Relaxed structures from a DFT study of Cl at the asymmetric 52.2° grain boundary (3 -4 0)/(2 -11 10) (Σ75) in CsCl-type NiAl

They can include metastable forms and reference structures, such as a clean host or a free molecule. Learned potentials proposed many of the starting structures, and made any amorphous part.

A form of the boundary (Al157Cl8Ni157), relaxed in r2SCAN:
322
Lattice="8.5913 0 -0.0072 -2.8638 14.3188 -0.0022 0.3788 -5.074 32.2826" pbc="T T T"
Al 0 0 0
Al 5.725 0 0.007
Ni -1.426 12.328 0.406
Ni 1.423 12.323 0.415
Ni 4.295 12.329 0.406
Al -0.008 10.33 0.659
Al 2.865 10.337 0.675
Al 5.728 10.336 0.676
Ni -1.457 8.285 0.865
Ni 1.455 8.295 0.886
Ni 4.29 8.303 0.878
Al 0.009 6.274 1.098
Al 2.87 6.268 1.091
Al 5.709 6.268 1.074
Ni 4.297 4.232 1.325
Ni 1.434 4.251 1.325
Ni 7.16 4.267 1.324
Al -0.009 2.258 1.635
Al 2.876 2.254 1.64
Al 5.734 2.251 1.653
Ni 1.442 0.279 2.036
Ni 4.297 0.264 2.041
Ni 7.162 0.259 2.05
Al 2.841 12.611 2.434
Al 5.75 12.614 2.425
Al 0.003 12.616 2.459
Ni -1.408 10.624 2.708
Ni 1.399 10.591 2.681
Ni 4.294 10.641 2.711
Al -0.025 8.574 2.785
Al 2.89 8.608 2.865
Al 5.708 8.616 2.856
Ni 7.107 6.539 3.031
Ni 1.467 6.546 3.056
Ni 4.296 6.545 3.062
Al -0.002 4.543 3.317
Al 2.875 4.538 3.326
Al 5.721 4.539 3.318
Ni 1.429 2.563 3.619
Ni 4.309 2.537 3.683
Ni 7.172 2.542 3.68
Al 0.027 0.552 4.063
Al 2.868 0.579 4.082
Al 5.749 0.559 4.083
Ni 4.298 12.895 4.45
Ni -1.385 12.937 4.571
Ni 1.395 12.94 4.583
Ni 1.366 8.824 4.713
Al 2.801 10.919 4.693
Al 5.764 10.951 4.714
Ni -1.415 8.863 4.757
Al -0.001 10.883 4.799
Al -0.05 6.84 4.901
Ni 4.315 8.967 4.905
Al 2.916 6.888 5.012
Al 5.696 6.907 4.996
Ni 1.441 4.826 5.314
Ni 4.292 4.846 5.338
Ni 7.154 4.833 5.338
Al 0.037 2.842 5.649
Al 5.755 2.912 5.634
Al 2.821 2.86 5.656
Ni 4.315 0.937 5.994
Ni 7.314 0.823 6.068
Ni 1.414 0.894 6.095
Al 2.918 13.198 6.538
Al 5.644 13.124 6.557
Ni 1.287 7.023 6.739
Al 2.568 9.071 6.73
Ni 4.178 11.018 6.667
Al 2.946 -0.888 6.805
Ni -1.38 7.101 6.835
Ni -0.01 9.191 6.802
Al 5.96 9.295 6.807
Ni 1.42 11.26 6.79
Ni -1.302 11.433 6.822
Ni 4.394 7.331 7.019
Al 5.715 5.367 7.212
Al -0.014 5.129 7.268
Al 2.898 5.314 7.25
Cl 5.446 2.01 7.831
Al 0.332 1.086 8.292
Ni 2.575 7.173 8.744
Al 0.128 7.613 8.684
Cl -0.12 3.348 8.811
Cl 2.962 3.607 8.783
Al 4.079 9.028 8.806
Al -0.753 10.263 8.829
Ni 5.499 10.994 8.82
Al 3.028 11.624 8.795
Ni 7.357 -0.762 8.856
Ni 6.351 8.266 8.867
Ni 1.587 9.674 8.856
Ni 0.674 12.3 9.009
Al -1.666 12.897 8.993
Ni 2.589 0.477 9.142
Al 4.977 0.028 9.19
Cl 5.834 4.661 9.319
Al 3.025 5.423 10.267
Al 6.85 6.575 10.432
Ni 0.701 6.236 10.524
Ni 4.444 7.485 10.622
Al 2.061 8.21 10.739
Ni 0.576 0.127 10.786
Ni -0.358 8.766 10.755
Al 5.872 9.51 10.799
Ni 3.499 10.234 10.818
Al 1.104 10.831 10.93
Al 4.983 12.242 10.937
Ni 5.46 -1.497 11.042
Ni -1.264 11.454 10.95
Al 2.996 -0.803 11.142
Al 6.868 0.574 11.194
Ni 4.491 1.139 11.47
Al 2.136 1.85 11.476
Ni -0.317 2.532 11.803
Al 5.891 3.178 11.827
Ni 3.514 3.834 12.118
Al 1.132 4.468 12.079
Ni -1.192 5.161 12.297
Al 4.958 5.801 12.319
Ni 2.588 6.494 12.434
Ni 6.336 7.818 12.544
Al 0.153 7.207 12.584
Al 3.961 8.587 12.694
Ni 1.532 9.254 12.809
Al -0.842 9.892 12.857
Ni 5.38 10.631 12.871
Al 3.002 11.247 12.978
Al 1.111 -1.729 13.072
Ni 0.597 11.909 13.057
Ni 7.327 -1.091 13.169
Al 4.964 -0.46 13.264
Ni 2.616 0.199 13.416
Al 0.229 0.85 13.385
Ni 6.428 1.486 13.572
Al 4.048 2.162 13.724
Ni 1.663 2.823 13.824
Al -0.74 3.513 13.97
Ni 5.463 4.201 14.072
Al 3.042 4.889 14.216
Ni 0.658 5.566 14.308
Al 6.832 6.266 14.407
Ni 4.422 6.948 14.459
Al 2.046 7.617 14.584
Ni -0.36 8.309 14.705
Al 5.854 8.957 14.738
Ni 3.475 9.637 14.835
Al 1.089 10.293 14.931
Ni -1.289 10.953 15.012
Al 4.941 11.602 15.072
Ni 5.42 -2.065 15.171
Al 3.05 -1.405 15.253
Ni 0.69 -0.744 15.297
Al 6.905 -0.102 15.397
Ni 4.531 0.548 15.517
Al 2.137 1.233 15.625
Ni -0.237 1.865 15.684
Al 5.957 2.563 15.808
Ni 3.582 3.239 15.927
Al 1.149 3.911 16.038
Ni 7.335 4.617 16.133
Al 4.93 5.323 16.244
Ni 2.497 5.995 16.354
Al 0.122 6.671 16.474
Ni 6.316 7.369 16.597
Al 3.943 8.002 16.656
Ni 1.549 8.686 16.764
Al -0.825 9.337 16.884
Ni 5.389 9.979 16.984
Al 3.03 10.64 17.029
Ni 0.659 11.299 17.11
Al 1.138 -2.368 17.21
Ni 7.368 -1.719 17.269
Al 4.99 -1.058 17.351
Ni 2.604 -0.403 17.446
Al 0.225 0.278 17.543
Ni 6.439 0.925 17.576
Al 4.033 1.617 17.698
Ni 1.657 2.287 17.822
Al -0.753 2.968 17.874
Ni 5.421 3.669 17.974
Al 3.037 4.345 18.066
Ni 0.616 5.033 18.209
Al 6.82 5.722 18.312
Ni 4.417 6.411 18.457
Al 2.032 7.073 18.557
Ni -0.349 7.748 18.709
Al 5.851 8.384 18.896
Ni 3.463 9.035 18.865
Al 1.115 9.694 19.018
Ni -1.248 10.326 19.113
Ni 5.482 -2.674 19.224
Al 4.968 10.963 19.21
Al 3.077 -2.013 19.303
Ni 0.7 -1.397 19.411
Al 6.921 -0.658 19.424
Ni 4.547 -0.02 19.472
Al 2.118 0.647 19.587
Ni -0.256 1.417 19.737
Al 5.926 2.027 19.697
Ni 3.491 2.74 19.848
Al 1.121 3.433 19.963
Ni 7.271 4.074 19.984
Al 4.947 4.766 20.202
Ni 2.565 5.4 20.164
Al 0.189 6.056 20.454
Ni 6.396 6.702 20.478
Al 3.943 7.385 20.805
Ni 1.589 8.095 20.812
Al -0.789 8.66 21.087
Al 3.084 10.037 21.14
Ni 0.619 10.732 21.239
Al 1.096 -3.008 21.345
Ni 7.344 -2.22 21.331
Al 4.975 -1.596 21.351
Ni 2.58 -1 21.463
Al 0.207 -0.276 21.482
Ni 6.437 0.468 21.527
Al 4.018 1.025 21.543
Ni 5.504 9.107 21.495
Ni 1.635 1.749 21.659
Al -0.771 2.66 21.849
Ni 5.378 2.998 21.758
Al 3.054 3.812 22.014
Cl 0.245 4.573 22.962
Ni 3.491 8.757 23.139
Al 1.103 9.206 23.091
Ni 5.405 -3.065 23.273
Al 4.881 10.656 23.286
Ni 4.492 -0.44 23.426
Ni -0.272 0.968 23.414
Ni -1.278 9.996 23.426
Al 3.052 -2.389 23.486
Ni 0.581 -1.76 23.462
Al 6.832 -1.029 23.452
Al 2 0.206 23.475
Ni 3.504 2.061 23.538
Cl 3.118 5.627 23.498
Cl 6.199 5.887 23.47
Al 5.952 1.622 23.597
Al 5.747 8.148 23.989
Cl 0.633 7.225 24.451
Al 3.182 3.92 25.031
Al 6.094 4.105 25.013
Al 0.365 3.868 25.069
Ni 1.686 1.903 25.263
Ni 7.459 2.134 25.446
Ni 7.382 -2.198 25.46
Ni 4.659 -2.025 25.491
Al 0.12 -0.061 25.474
Ni 6.09 0.043 25.479
Ni 4.792 2.211 25.542
Al 3.133 10.122 25.477
Ni 1.901 -1.784 25.614
Al 3.511 0.163 25.551
Al 3.161 -3.964 25.743
Al 0.435 -3.89 25.724
Ni 4.665 8.341 26.187
Ni -1.235 8.411 26.213
Ni 1.765 8.297 26.288
Al 0.325 6.322 26.647
Al 3.259 6.375 26.626
Al 6.043 6.392 26.633
Ni -1.074 4.402 26.943
Ni 1.787 4.388 26.944
Ni 4.638 4.409 26.968
Al 0.383 2.328 27.285
Al 3.164 2.346 27.269
Ni 1.764 0.267 27.377
Al 6.129 2.395 27.38
Al 6.081 -1.649 27.482
Ni 7.494 0.371 27.525
Al 0.316 -1.716 27.568
Al 3.278 -1.684 27.588
Ni 4.713 0.41 27.568
Ni 4.684 -3.705 27.698
Ni 7.464 -3.703 27.71
Ni 1.781 -3.661 27.831
Al 0.33 8.676 28.199
Al 3.212 8.655 28.2
Al 6.052 8.683 28.218
Ni -1.093 6.693 28.601
Ni 1.77 6.698 28.598
Ni 4.65 6.672 28.662
Al 0.358 4.696 28.963
Al 3.204 4.696 28.956
Al 6.081 4.691 28.964
Ni 1.783 2.689 29.219
Ni 4.612 2.688 29.225
Ni -1.028 2.695 29.25
Al 0.372 0.619 29.426
Al 3.19 0.626 29.416
Al 6.104 0.661 29.496
Ni 1.785 -1.407 29.57
Ni 4.68 -1.357 29.6
Ni 7.488 -1.389 29.574
Al 3.238 -3.376 29.847
Al 6.077 -3.382 29.822
Al 0.329 -3.38 29.856
Ni -1.082 8.976 30.231
Ni 1.783 8.971 30.24
Ni 4.638 8.956 30.245
Al 0.345 6.983 30.629
Al 3.203 6.981 30.641
Al 6.088 6.976 30.647
Ni -1.081 4.967 30.958
Ni 1.783 5.002 30.956
Ni 4.645 4.983 30.956
Al 0.37 2.966 31.207
Al 3.209 2.967 31.19
Al 6.071 2.961 31.183
Ni 1.789 0.932 31.403
Ni 4.624 0.94 31.395
Ni 7.536 0.949 31.416
Al 0.351 -1.102 31.605
Al 3.215 -1.103 31.607
Al 6.087 -1.095 31.622
Ni 1.784 -3.094 31.875
Ni 4.656 -3.089 31.866
Ni 7.506 -3.094 31.876
Al 0.354 9.235 32.274

A form of the boundary (Al155Cl8Ni155), relaxed in r2SCAN:
318
Lattice="8.5913 0 0.0035 -2.8638 14.3188 -0.013 0.0982 -5.6498 31.9629" pbc="T T T"
Al 0 0 0
Al 2.879 14.293 -0.002
Ni -1.435 12.333 0.394
Ni 1.425 12.315 0.378
Ni 4.289 12.327 0.376
Al -0.013 10.328 0.61
Al 2.857 10.325 0.62
Al 5.722 10.33 0.634
Ni -1.447 8.287 0.843
Ni 1.436 8.282 0.833
Ni 4.291 8.283 0.86
Al 0.006 6.281 1.12
Al 2.847 6.276 1.128
Al 5.748 6.284 1.129
Ni 1.429 4.256 1.354
Ni 4.317 4.254 1.378
Ni 7.168 4.274 1.363
Al -0.01 2.258 1.66
Al 2.877 2.263 1.674
Al 5.749 2.262 1.685
Ni 4.3 0.286 2.035
Ni 1.431 0.289 2.063
Ni 7.161 0.272 2.072
Al 0.004 12.626 2.418
Al 2.837 12.618 2.398
Al 5.731 12.617 2.4
Ni -1.425 10.628 2.636
Ni 1.404 10.602 2.607
Ni 4.276 10.616 2.643
Al -0.019 8.583 2.753
Al 2.869 8.588 2.809
Al 5.706 8.603 2.823
Ni -1.368 6.58 3.146
Ni 1.385 6.569 3.145
Ni 4.294 6.563 3.065
Al 0.005 4.545 3.337
Al 2.89 4.545 3.329
Al 5.763 4.581 3.353
Ni 1.411 2.543 3.654
Ni 4.339 2.56 3.72
Ni 7.196 2.562 3.748
Al 0.001 0.56 4.112
Al 2.866 0.569 4.087
Al 5.747 0.569 4.095
Ni 4.266 12.887 4.419
Ni -1.4 12.915 4.511
Ni 1.398 12.925 4.549
Ni 1.373 8.858 4.628
Al 2.801 10.889 4.629
Al 5.733 10.909 4.647
Ni -1.417 8.871 4.675
Al -0.022 10.882 4.701
Ni 4.265 8.901 4.842
Al 2.86 6.852 5.022
Al 5.728 6.898 4.999
Ni 1.473 4.804 5.212
Ni 4.318 4.908 5.318
Ni 7.227 4.878 5.328
Al 0.024 6.92 5.353
Al 2.843 2.838 5.635
Al 5.755 3.02 5.64
Al 0.062 2.935 5.811
Ni 4.291 0.862 6.012
Ni 1.392 0.887 6.097
Ni 7.304 0.838 6.185
Al 2.893 13.111 6.515
Al 5.642 13.095 6.454
Al 2.478 8.919 6.649
Ni 4.179 10.991 6.589
Ni -0.067 9.099 6.669
Al 5.883 9.154 6.703
Ni 1.393 11.129 6.671
Ni -1.381 11.312 6.736
Al 2.896 -0.99 6.76
Ni 4.335 7.149 6.937
Al 2.801 5.145 7.176
Ni 0.29 5.396 7.241
Al 6.4 5.872 7.353
Cl 5.68 1.923 7.61
Al 0.308 0.844 8.329
Al -0.035 7.406 8.347
Ni 2.306 6.947 8.472
Cl 3.018 3.335 8.617
Ni 7.269 -1.046 8.726
Ni 6.225 7.998 8.684
Al 3.946 8.739 8.695
Ni 1.448 9.426 8.723
Al -0.894 10.001 8.707
Ni 5.39 10.703 8.742
Al 2.924 11.345 8.691
Ni 0.549 11.979 8.888
Al -1.77 12.635 8.905
Al 4.874 -0.292 9.077
Ni 2.538 0.197 9.131
Cl 5.866 4.509 9.071
Cl -0.185 2.823 9.236
Al 2.876 5.185 10.036
Ni 0.592 5.99 10.225
Al 6.748 6.325 10.273
Ni 4.31 7.193 10.457
Al 1.94 7.923 10.555
Ni -0.483 8.472 10.564
Al 5.752 9.199 10.672
Ni 3.37 9.921 10.698
Al 0.982 10.524 10.813
Ni -1.387 11.153 10.829
Al 4.852 11.907 10.825
Ni 5.343 -1.827 10.933
Ni 0.528 -0.333 10.867
Al 2.928 -1.146 11.044
Al 6.773 0.229 11.05
Ni 4.405 0.84 11.297
Al 2.054 1.526 11.324
Ni -0.446 2.263 11.533
Al 5.747 2.902 11.663
Ni 3.367 3.558 11.919
Al 0.993 4.238 11.887
Ni -1.338 4.894 12.146
Al 4.831 5.504 12.129
Ni 2.472 6.204 12.233
Al 0.047 6.892 12.372
Ni 6.226 7.508 12.395
Al 3.85 8.275 12.541
Ni 1.43 8.933 12.656
Al -0.945 9.575 12.703
Ni 5.277 10.305 12.754
Al 0.995 -2.028 12.941
Al 2.898 10.939 12.851
Ni 0.49 11.594 12.941
Ni 7.22 -1.383 13.022
Al 4.847 -0.749 13.128
Al 0.097 0.587 13.234
Ni 2.484 -0.09 13.255
Ni 6.308 1.213 13.361
Al 3.918 1.882 13.551
Ni 1.527 2.554 13.598
Al -0.867 3.222 13.772
Ni 5.325 3.924 13.91
Al 2.914 4.6 14.038
Ni 0.527 5.278 14.138
Al 6.716 5.967 14.252
Ni 4.311 6.631 14.3
Al 1.942 7.298 14.417
Ni -0.451 7.986 14.527
Al 5.754 8.639 14.59
Ni 3.38 9.319 14.688
Al 0.986 9.98 14.779
Ni -1.396 10.646 14.854
Al 4.826 11.308 14.924
Ni 5.301 -2.355 15.021
Al 2.923 -1.692 15.098
Ni 0.556 -1.024 15.149
Al 6.768 -0.373 15.234
Ni 4.385 0.273 15.366
Al 1.998 0.966 15.446
Ni -0.375 1.596 15.514
Al 5.827 2.276 15.63
Ni 3.46 2.958 15.762
Al 1.029 3.619 15.857
Ni -1.376 4.321 15.979
Al 4.81 5.024 16.101
Ni 2.379 5.685 16.196
Al 0.011 6.367 16.328
Ni 6.214 7.047 16.444
Al 3.84 7.676 16.512
Ni 1.454 8.369 16.592
Al -0.929 9.016 16.724
Ni 5.283 9.667 16.809
Al 2.916 10.335 16.86
Ni 0.537 10.998 16.937
Al 1.012 -2.666 17.035
Ni 7.234 -2.003 17.104
Al 4.853 -1.337 17.179
Ni 2.459 -0.677 17.271
Al 0.085 0.004 17.368
Ni 6.29 0.657 17.431
Al 3.897 1.344 17.541
Ni 1.527 2.012 17.658
Al -0.877 2.676 17.707
Ni 5.312 3.364 17.82
Al 2.925 4.043 17.92
Ni 0.514 4.718 18.048
Al 6.706 5.42 18.187
Ni 4.312 6.088 18.361
Al 1.921 6.761 18.408
Ni -0.47 7.429 18.597
Al 5.742 8.055 18.725
Ni 3.355 8.733 18.704
Al 0.992 9.391 18.83
Ni -1.381 10.025 18.936
Ni 5.349 -2.951 19.017
Al 4.843 10.671 19.017
Al 2.941 -2.297 19.107
Ni 0.562 -1.663 19.204
Al 6.784 -0.933 19.255
Ni 4.408 -0.291 19.302
Al 1.989 0.368 19.417
Ni -0.387 1.134 19.563
Al 5.792 1.75 19.586
Ni 3.366 2.438 19.725
Al 1.008 3.139 19.829
Ni 7.177 3.749 19.812
Ni 2.472 5.084 20.039
Al 4.846 4.405 20.071
Al 0.092 5.741 20.295
Ni 6.285 6.379 20.425
Al 3.785 7.116 20.634
Ni 1.434 7.803 20.661
Al -0.935 8.413 20.908
Al 2.911 9.788 20.914
Ni 0.496 10.469 21.025
Al 0.986 -3.264 21.133
Ni 7.226 -2.511 21.129
Al 4.856 -1.881 21.145
Ni 5.311 8.976 21.092
Ni 2.469 -1.278 21.26
Al 0.086 -0.556 21.287
Ni 6.321 0.17 21.394
Al 3.898 0.72 21.403
Ni 1.529 1.449 21.502
Al -0.909 2.317 21.686
Ni 5.246 2.652 21.733
Al 2.962 3.458 21.922
Cl 6.023 5.819 22.723
Ni 3.301 8.445 22.827
Cl -0.028 4.134 22.887
Al 0.965 8.934 22.881
Al 7.608 -3.992 23.053
Ni 5.29 -3.336 23.07
Ni 0.449 -2.061 23.216
Ni 4.391 -0.784 23.235
Ni -1.431 9.688 23.232
Al 2.915 -2.703 23.268
Al 6.733 -1.358 23.251
Al 1.892 -0.097 23.263
Ni -0.386 0.644 23.274
Cl 2.821 5.308 23.341
Ni 3.532 1.696 23.486
Al 5.874 1.237 23.611
Al 5.531 7.798 23.63
Cl 0.159 6.719 24.348
Al -0.561 2.77 24.605
Ni 5.549 3.247 24.717
Al 3.038 3.497 24.782
Ni 1.503 1.494 25.021
Ni 7.22 -2.67 25.222
Al 2.943 9.632 25.198
Ni 4.446 -2.486 25.287
Al -0.044 -0.512 25.255
Ni 5.906 -0.457 25.289
Al 3.36 -0.276 25.309
Al 2.946 -4.469 25.443
Ni 1.66 -2.348 25.369
Al 0.197 -4.452 25.504
Ni -1.465 7.805 25.773
Ni 1.548 7.78 25.946
Ni 4.447 7.755 25.861
Al 5.777 5.708 26.147
Al 0.083 5.623 26.318
Al 2.996 5.805 26.323
Al 5.814 1.722 26.605
Ni 1.521 3.734 26.64
Ni -1.389 3.765 26.63
Ni 4.366 3.839 26.747
Al 2.979 1.791 26.936
Al 0.111 1.744 26.96
Ni 1.573 -0.259 27.116
Al 0.105 -2.266 27.311
Al 3.038 -2.247 27.329
Al 5.861 -2.24 27.257
Ni 4.466 -0.215 27.331
Ni 7.256 -0.228 27.284
Ni 4.441 -4.282 27.409
Ni 7.239 -4.273 27.447
Ni 1.573 -4.244 27.54
Al 5.838 8.082 27.846
Al 0.092 8.073 27.863
Al 2.973 8.074 27.871
Ni -1.358 6.081 28.21
Ni 1.5 6.083 28.238
Ni 4.428 6.1 28.304
Al 0.076 4.062 28.605
Al 2.949 4.097 28.629
Al 5.833 4.097 28.621
Ni 4.454 2.073 28.813
Ni 7.207 2.062 28.812
Ni 1.545 2.079 28.893
Al 0.132 0.039 29.136
Al 2.969 0.055 29.149
Al 5.857 0.06 29.205
Ni 1.563 -1.974 29.316
Ni 7.263 -1.985 29.322
Ni 4.435 -1.959 29.351
Al 5.835 -3.983 29.54
Al 0.108 -3.975 29.558
Al 3.002 -3.976 29.561
Ni -1.322 8.371 29.886
Ni 1.539 8.357 29.923
Ni 4.408 8.353 29.896
Al 0.09 6.381 30.274
Al 2.962 6.379 30.284
Al 5.849 6.384 30.298
Ni -1.33 4.369 30.595
Ni 1.522 4.388 30.58
Ni 4.41 4.386 30.604
Al 0.091 2.358 30.829
Al 2.992 2.367 30.83
Al 5.833 2.362 30.838
Ni 1.548 0.359 31.098
Ni 4.403 0.36 31.125
Ni 7.285 0.355 31.115
Al 0.116 -1.688 31.324
Al 2.982 -1.682 31.338
Al 5.852 -1.686 31.349
Ni 1.549 -3.684 31.583
Ni 4.414 -3.673 31.58
Ni 7.274 -3.69 31.564
Al 2.96 -5.65 31.96
